Relaxed structures from a DFT study of interstitial Fe at the 90° Shockley partial in Si (Fd-3m)

They can include metastable forms and reference structures, such as a clean host or a free molecule. Learned potentials proposed many of the starting structures, and made any amorphous part.

The defect in the dipole's cell (FeSi576, charge +1, net moment 3 μB), relaxed in r2SCAN:
577
Lattice="18.8433 -18.9121 -0.0004 21.0148 18.9121 -0.0003 0 0 15.3992" pbc="T T T"
Si 23.079 -12.992 0.045
Si 18.671 -12.2 0.042
Si 25.253 -12.162 0.036
Si 11.93 -9.846 0.035
Si 14.169 -9.046 0.001
Si 9.706 -5.786 0.049
Fe 31.763 -5.199 0.03
Si 30.718 5.8 0.048
Si 26.256 9.058 0.001
Si 28.495 9.859 0.035
Si 15.204 12.149 0.034
Si 21.756 12.212 0.042
Si 17.361 13.015 0.046
Si 21.006 -16.151 0.106
Si 16.557 -15.346 0.096
Si 16.456 -12.986 0.051
Si 7.475 -6.654 0.054
Si 9.696 -3.37 0.069
Si 31.833 -2.804 0.119
Si 5.068 -2.747 0.112
Si 35.36 2.762 0.111
Si 8.646 2.896 0.128
Si 30.728 3.383 0.067
Si 4.34 3.568 0.104
Si 32.949 6.667 0.053
Si 23.971 13 0.051
Si 17.257 15.362 0.104
Si 23.872 15.36 0.097
Si 19.432 16.168 0.106
Si 37.949 -0.388 0.198
Si 2.481 0.404 0.199
Si 4.739 -0.391 0.264
Si 35.691 0.407 0.264
Si 31.296 -0.555 0.537
Si 9.089 0.618 0.534
Si 29.038 -0.617 1.423
Si 11.36 0.627 1.422
Si 15.744 -0.396 1.687
Si 22.413 -0.383 1.748
Si 18.006 0.396 1.748
Si 24.675 0.409 1.687
Si 26.439 -3.581 1.795
Si 13.149 -3.472 1.822
Si 19.901 -3.539 1.822
Si 28.665 -2.91 1.78
Si 15.45 -2.741 1.816
Si 22.137 -2.732 1.811
Si 18.287 2.744 1.81
Si 24.973 2.754 1.815
Si 11.776 2.909 1.782
Si 27.273 3.484 1.821
Si 13.991 3.592 1.799
Si 20.522 3.551 1.822
Si 14.055 5.93 1.841
Si 15.294 -9.836 1.931
Si 21.943 -9.844 1.917
Si 28.52 -9.797 1.865
Si 17.525 -9.053 1.918
Si 24.14 -9.038 1.907
Si 30.71 -6.801 1.857
Si 17.558 -6.69 1.874
Si 24.146 -6.695 1.868
Si 13.085 -5.853 1.879
Si 19.79 -5.898 1.864
Si 26.347 -5.915 1.864
Si 20.632 5.91 1.863
Si 27.339 5.865 1.878
Si 16.26 6.699 1.861
Si 22.864 6.702 1.873
Si 9.685 6.797 1.857
Si 16.286 9.044 1.904
Si 22.9 9.065 1.917
Si 11.91 9.796 1.856
Si 25.131 9.849 1.93
Si 18.481 9.853 1.915
Si 17.695 -16.139 2.03
Si 19.892 -15.348 2.023
Si 13.091 -13.013 1.984
Si 19.785 -12.992 1.973
Si 15.318 -12.207 1.97
Si 21.982 -12.198 1.964
Si 10.814 -9.023 1.961
Si 10.827 -6.619 1.962
Si 32.944 -5.988 1.982
Si 6.319 -5.885 1.985
Si 32.876 -3.627 2.047
Si 6.245 -3.513 2.024
Si 35.009 -2.753 2.037
Si 8.466 -2.648 2.031
Si 31.959 2.664 2.029
Si 5.437 2.769 2.039
Si 34.182 3.526 2.022
Si 7.567 3.66 2.041
Si 7.506 5.992 1.967
Si 29.596 6.631 1.961
Si 29.61 9.036 1.96
Si 18.447 12.207 1.965
Si 25.107 12.219 1.97
Si 20.644 13.005 1.974
Si 20.539 15.361 2.024
Si 22.735 16.154 2.03
Si 1.411 -0.398 2.118
Si 39.018 0.413 2.118
Si 34.622 -0.409 2.211
Si 5.805 0.422 2.213
Si 8.085 -0.311 2.393
Si 32.341 0.324 2.399
Si 12.374 -0.304 3.417
Si 28.038 0.316 3.424
Si 25.747 -0.392 3.589
Si 14.668 0.405 3.587
Si 29.651 -3.744 3.739
Si 16.552 -3.538 3.747
Si 23.206 -3.528 3.737
Si 18.814 -2.749 3.743
Si 25.431 -2.736 3.715
Si 12.025 -2.646 3.74
Si 19.083 -0.398 3.679
Si 21.338 0.411 3.679
Si 14.998 2.748 3.716
Si 28.398 2.658 3.737
Si 21.609 2.761 3.743
Si 17.22 3.538 3.739
Si 23.87 3.55 3.746
Si 10.772 3.756 3.732
Si 18.637 -9.841 3.848
Si 25.223 -9.826 3.836
Si 27.42 -9.052 3.791
Si 20.852 -9.047 3.837
Si 14.198 -6.665 3.808
Si 20.878 -6.689 3.795
Si 27.426 -6.733 3.773
Si 29.644 -6.044 3.778
Si 16.452 -5.9 3.794
Si 23.09 -5.883 3.788
Si 17.326 5.895 3.782
Si 23.971 5.913 3.793
Si 10.777 6.061 3.771
Si 12.997 6.735 3.768
Si 19.54 6.699 3.793
Si 26.226 6.678 3.808
Si 13.001 9.055 3.791
Si 19.573 9.058 3.836
Si 15.198 9.823 3.832
Si 21.788 9.852 3.847
Si 16.556 -15.346 3.946
Si 16.455 -12.986 3.901
Si 23.081 -12.992 3.895
Si 18.671 -12.2 3.892
Si 25.254 -12.159 3.886
Si 11.93 -9.846 3.885
Si 14.169 -9.046 3.851
Si 7.475 -6.654 3.904
Si 9.705 -5.786 3.899
Si 9.696 -3.37 3.919
Si 30.728 3.382 3.918
Si 30.718 5.799 3.898
Si 32.949 6.666 3.904
Si 26.256 9.059 3.851
Si 28.495 9.859 3.884
Si 15.176 12.156 3.912
Si 21.756 12.212 3.892
Si 17.346 13.006 3.891
Si 23.971 13 3.901
Si 23.872 15.359 3.947
Si 21.006 -16.151 3.956
Si 31.772 -2.883 3.979
Si 5.068 -2.747 3.962
Si 37.945 -0.39 4.047
Si 2.481 0.404 4.049
Si 35.359 2.761 3.961
Si 8.646 2.896 3.978
Si 4.34 3.568 3.954
Si 17.249 15.357 3.958
Si 19.425 16.165 3.957
Si 4.739 -0.392 4.114
Si 35.687 0.406 4.113
Si 31.331 -0.603 4.385
Si 9.089 0.618 4.384
Si 29.061 -0.615 5.274
Si 11.36 0.628 5.271
Si 15.744 -0.395 5.537
Si 24.674 0.409 5.539
Si 26.432 -3.585 5.649
Si 28.646 -2.896 5.636
Si 22.414 -0.383 5.598
Si 18.007 0.396 5.598
Si 11.776 2.909 5.631
Si 13.99 3.594 5.648
Si 28.518 -9.801 5.713
Si 30.737 -6.792 5.712
Si 17.558 -6.69 5.725
Si 24.163 -6.694 5.712
Si 13.084 -5.853 5.729
Si 19.79 -5.898 5.716
Si 26.369 -5.922 5.691
Si 13.149 -3.472 5.672
Si 19.903 -3.539 5.671
Si 15.45 -2.74 5.666
Si 22.139 -2.733 5.66
Si 18.286 2.745 5.66
Si 24.973 2.753 5.665
Si 27.274 3.484 5.671
Si 20.522 3.551 5.672
Si 14.053 5.933 5.689
Si 20.632 5.91 5.713
Si 27.339 5.865 5.728
Si 16.259 6.701 5.711
Si 22.864 6.702 5.723
Si 9.684 6.795 5.708
Si 11.901 9.805 5.712
Si 13.092 -13.013 5.834
Si 19.785 -12.992 5.823
Si 15.318 -12.207 5.82
Si 21.983 -12.198 5.813
Si 15.294 -9.836 5.78
Si 21.945 -9.844 5.766
Si 17.526 -9.053 5.768
Si 10.814 -9.023 5.81
Si 24.141 -9.037 5.755
Si 10.827 -6.618 5.811
Si 32.909 -5.976 5.825
Si 6.318 -5.885 5.835
Si 7.506 5.991 5.817
Si 29.597 6.631 5.811
Si 16.285 9.045 5.756
Si 29.61 9.036 5.81
Si 22.899 9.065 5.767
Si 25.131 9.848 5.78
Si 18.479 9.854 5.765
Si 18.441 12.207 5.814
Si 25.107 12.219 5.821
Si 20.639 13.005 5.821
Si 17.694 -16.14 5.879
Si 19.892 -15.348 5.872
Si 32.863 -3.645 5.888
Si 6.245 -3.513 5.874
Si 34.991 -2.753 5.889
Si 8.466 -2.648 5.881
Si 31.959 2.662 5.879
Si 5.437 2.768 5.889
Si 34.181 3.527 5.872
Si 7.566 3.659 5.891
Si 20.537 15.361 5.874
Si 22.734 16.154 5.88
Si 1.41 -0.399 5.967
Si 39.016 0.412 5.966
Si 34.621 -0.407 6.063
Si 5.805 0.422 6.063
Si 8.085 -0.311 6.243
Si 32.341 0.325 6.242
Si 12.374 -0.304 7.267
Si 28.047 0.319 7.268
Si 25.754 -0.393 7.437
Si 14.668 0.406 7.436
Si 19.083 -0.398 7.529
Si 21.338 0.411 7.53
Si 27.419 -9.05 7.639
Si 20.885 -6.689 7.643
Si 27.421 -6.731 7.619
Si 29.639 -6.052 7.622
Si 16.451 -5.9 7.643
Si 23.1 -5.884 7.632
Si 29.654 -3.748 7.581
Si 16.554 -3.538 7.596
Si 23.203 -3.528 7.589
Si 18.816 -2.749 7.593
Si 25.424 -2.736 7.565
Si 12.025 -2.646 7.589
Si 14.998 2.749 7.565
Si 28.399 2.66 7.588
Si 21.61 2.761 7.593
Si 17.22 3.539 7.589
Si 23.871 3.55 7.596
Si 10.773 3.756 7.582
Si 17.325 5.896 7.631
Si 23.972 5.913 7.643
Si 10.778 6.061 7.62
Si 12.997 6.737 7.618
Si 19.539 6.7 7.642
Si 13.002 9.057 7.638
Si 23.081 -12.992 7.745
Si 18.671 -12.2 7.741
Si 25.254 -12.159 7.735
Si 11.93 -9.846 7.734
Si 18.638 -9.84 7.697
Si 25.223 -9.826 7.684
Si 14.169 -9.046 7.701
Si 20.853 -9.047 7.686
Si 14.197 -6.665 7.658
Si 9.706 -5.786 7.748
Si 30.719 5.8 7.748
Si 26.226 6.676 7.658
Si 19.573 9.058 7.685
Si 26.256 9.058 7.701
Si 15.197 9.833 7.683
Si 21.787 9.852 7.697
Si 28.495 9.859 7.734
Si 15.175 12.166 7.733
Si 21.752 12.212 7.741
Si 17.344 13.005 7.744
Si 21.006 -16.151 7.805
Si 16.556 -15.346 7.796
Si 16.456 -12.986 7.751
Si 7.475 -6.654 7.754
Si 9.696 -3.37 7.769
Si 31.777 -2.881 7.823
Si 5.068 -2.747 7.812
Si 35.359 2.762 7.81
Si 8.646 2.896 7.828
Si 30.728 3.384 7.767
Si 4.339 3.568 7.803
Si 32.949 6.667 7.753
Si 23.968 13 7.75
Si 17.246 15.357 7.803
Si 23.872 15.359 7.796
Si 19.421 16.165 7.805
Si 37.946 -0.39 7.898
Si 2.481 0.404 7.898
Si 4.738 -0.392 7.964
Si 35.689 0.407 7.963
Si 31.334 -0.604 8.232
Si 9.089 0.618 8.234
Si 29.065 -0.613 9.121
Si 11.36 0.628 9.122
Si 15.744 -0.395 9.386
Si 22.416 -0.384 9.447
Si 18.006 0.396 9.447
Si 24.678 0.408 9.386
Si 26.37 -5.922 9.539
Si 26.432 -3.584 9.498
Si 13.149 -3.472 9.522
Si 19.903 -3.539 9.523
Si 28.644 -2.894 9.473
Si 15.45 -2.741 9.515
Si 22.14 -2.732 9.512
Si 18.286 2.745 9.509
Si 24.974 2.753 9.515
Si 11.776 2.91 9.481
Si 27.275 3.483 9.522
Si 13.99 3.595 9.498
Si 20.522 3.551 9.521
Si 14.053 5.934 9.539
Si 15.294 -9.836 9.63
Si 21.945 -9.844 9.616
Si 28.518 -9.8 9.56
Si 17.526 -9.053 9.617
Si 24.141 -9.037 9.604
Si 30.736 -6.792 9.557
Si 17.558 -6.69 9.572
Si 24.164 -6.693 9.563
Si 13.084 -5.853 9.579
Si 19.79 -5.898 9.561
Si 20.632 5.91 9.562
Si 27.34 5.864 9.579
Si 16.259 6.701 9.561
Si 22.864 6.702 9.573
Si 9.684 6.796 9.557
Si 16.284 9.046 9.6
Si 22.899 9.065 9.616
Si 11.901 9.805 9.56
Si 25.131 9.848 9.63
Si 18.479 9.854 9.615
Si 17.695 -16.139 9.728
Si 19.892 -15.347 9.722
Si 13.092 -13.013 9.684
Si 19.785 -12.992 9.672
Si 15.319 -12.207 9.669
Si 21.983 -12.198 9.663
Si 10.814 -9.023 9.66
Si 10.827 -6.619 9.661
Si 32.909 -5.975 9.651
Si 6.318 -5.885 9.684
Si 32.864 -3.645 9.732
Si 6.245 -3.513 9.723
Si 34.992 -2.752 9.737
Si 8.466 -2.648 9.73
Si 31.96 2.663 9.728
Si 5.437 2.768 9.739
Si 34.181 3.527 9.721
Si 7.566 3.659 9.74
Si 7.506 5.991 9.666
Si 29.597 6.631 9.661
Si 29.61 9.036 9.66
Si 18.442 12.208 9.662
Si 25.106 12.219 9.669
Si 20.639 13.005 9.673
Si 20.536 15.361 9.721
Si 22.733 16.154 9.729
Si 1.411 -0.398 9.817
Si 39.017 0.413 9.815
Si 34.622 -0.406 9.912
Si 5.805 0.422 9.913
Si 8.085 -0.311 10.093
Si 32.342 0.326 10.089
Si 12.374 -0.305 11.116
Si 28.05 0.312 11.12
Si 25.754 -0.392 11.286
Si 14.668 0.405 11.286
Si 29.649 -3.745 11.419
Si 16.553 -3.538 11.446
Si 23.207 -3.527 11.441
Si 18.814 -2.749 11.443
Si 25.431 -2.735 11.417
Si 12.025 -2.646 11.439
Si 19.082 -0.398 11.378
Si 21.337 0.411 11.377
Si 14.998 2.748 11.414
Si 28.4 2.655 11.44
Si 21.609 2.761 11.442
Si 17.22 3.538 11.438
Si 23.871 3.55 11.445
Si 10.772 3.756 11.432
Si 18.637 -9.84 11.547
Si 25.223 -9.825 11.533
Si 27.421 -9.051 11.486
Si 20.852 -9.047 11.535
Si 14.198 -6.665 11.508
Si 20.878 -6.689 11.491
Si 27.427 -6.732 11.467
Si 29.646 -6.045 11.47
Si 16.452 -5.9 11.493
Si 23.091 -5.883 11.476
Si 17.326 5.895 11.48
Si 23.971 5.913 11.492
Si 10.777 6.062 11.47
Si 12.997 6.736 11.469
Si 19.54 6.699 11.492
Si 26.226 6.678 11.507
Si 13 9.057 11.486
Si 19.573 9.058 11.535
Si 15.198 9.823 11.533
Si 21.788 9.852 11.547
Si 16.557 -15.345 11.645
Si 16.456 -12.986 11.6
Si 23.081 -12.992 11.594
Si 18.671 -12.2 11.591
Si 25.254 -12.159 11.585
Si 11.93 -9.846 11.584
Si 14.169 -9.046 11.551
Si 7.475 -6.654 11.603
Si 9.705 -5.786 11.598
Si 9.696 -3.37 11.619
Si 30.728 3.383 11.617
Si 30.719 5.8 11.598
Si 32.95 6.667 11.603
Si 26.256 9.058 11.55
Si 28.495 9.859 11.584
Si 15.179 12.158 11.55
Si 21.756 12.212 11.59
Si 17.347 13.008 11.597
Si 23.971 13 11.6
Si 17.248 15.359 11.65
Si 23.872 15.359 11.645
Si 21.007 -16.151 11.655
Si 31.771 -2.883 11.662
Si 5.068 -2.747 11.661
Si 37.947 -0.389 11.747
Si 2.481 0.405 11.748
Si 35.36 2.763 11.659
Si 8.646 2.897 11.678
Si 4.34 3.568 11.653
Si 19.424 16.166 11.655
Si 4.739 -0.391 11.814
Si 35.691 0.409 11.811
Si 31.335 -0.604 12.078
Si 9.089 0.619 12.083
Si 29.067 -0.621 12.976
Si 11.36 0.627 12.971
Si 15.744 -0.396 13.236
Si 24.674 0.409 13.234
Si 28.665 -2.911 13.329
Si 22.413 -0.383 13.296
Si 18.006 0.395 13.297
Si 11.776 2.909 13.331
Si 13.991 3.592 13.347
Si 28.521 -9.795 13.408
Si 30.721 -6.792 13.418
Si 17.558 -6.69 13.423
Si 24.146 -6.695 13.406
Si 13.085 -5.853 13.428
Si 19.79 -5.898 13.413
Si 26.347 -5.915 13.367
Si 26.439 -3.58 13.353
Si 13.149 -3.472 13.372
Si 19.901 -3.539 13.372
Si 15.45 -2.741 13.365
Si 22.137 -2.732 13.36
Si 18.287 2.744 13.359
Si 24.973 2.753 13.364
Si 27.274 3.484 13.37
Si 20.522 3.551 13.371
Si 14.055 5.93 13.387
Si 20.632 5.91 13.412
Si 27.339 5.865 13.428
Si 16.26 6.699 13.41
Si 22.865 6.702 13.423
Si 9.686 6.799 13.408
Si 11.91 9.802 13.416
Si 13.091 -13.013 13.534
Si 19.785 -12.992 13.522
Si 15.319 -12.207 13.519
Si 21.982 -12.198 13.513
Si 15.294 -9.836 13.48
Si 21.943 -9.845 13.466
Si 17.526 -9.053 13.467
Si 10.814 -9.023 13.51
Si 24.14 -9.039 13.452
Si 10.827 -6.619 13.511
Si 32.951 -5.988 13.494
Si 6.319 -5.885 13.534
Si 7.507 5.993 13.516
Si 29.596 6.631 13.51
Si 16.287 9.043 13.452
Si 29.61 9.036 13.51
Si 22.9 9.064 13.466
Si 25.131 9.849 13.48
Si 18.481 9.853 13.466
Si 18.446 12.207 13.512
Si 25.107 12.219 13.519
Si 20.643 13.005 13.521
Si 17.695 -16.139 13.578
Si 19.892 -15.348 13.572
Si 32.872 -3.616 13.571
Si 6.245 -3.513 13.573
Si 35.008 -2.749 13.591
Si 8.466 -2.648 13.58
Si 31.96 2.665 13.578
Si 5.438 2.77 13.588
Si 34.182 3.527 13.572
Si 7.567 3.661 13.59
Si 20.539 15.361 13.57
Si 22.735 16.154 13.578
Si 1.411 -0.398 13.667
Si 39.018 0.413 13.665
Si 34.627 -0.404 13.761
Si 5.805 0.423 13.763
Si 8.085 -0.311 13.943
Si 32.344 0.325 13.934
Si 12.374 -0.305 14.966
Si 28.039 0.317 14.962
Si 25.747 -0.392 15.134
Si 14.668 0.405 15.136
Si 19.083 -0.398 15.228
Si 21.338 0.411 15.228
Si 27.418 -9.062 15.339
Si 20.881 -6.689 15.343
Si 27.324 -6.741 15.32
Si 29.543 -6.124 15.322
Si 16.452 -5.9 15.343
Si 23.094 -5.883 15.332
Si 29.67 -3.775 15.281
Si 16.552 -3.538 15.296
Si 23.202 -3.527 15.289
Si 18.814 -2.749 15.293
Si 25.425 -2.735 15.265
Si 12.025 -2.646 15.289
Si 14.998 2.748 15.264
Si 28.398 2.658 15.288
Si 21.609 2.762 15.292
Si 17.221 3.538 15.288
Si 23.87 3.55 15.295
Si 10.772 3.755 15.282
Si 17.326 5.894 15.331
Si 23.971 5.913 15.342
Si 10.778 6.06 15.32
Si 12.999 6.727 15.318
Si 19.54 6.699 15.342
Si 13.003 9.046 15.337
Si 18.637 -9.84 15.397
Si 25.217 -9.829 15.384
Si 20.852 -9.047 15.386
Si 14.197 -6.666 15.358
Si 26.226 6.678 15.357
Si 19.575 9.057 15.385
Si 15.196 9.817 15.381
Si 21.788 9.852 15.396
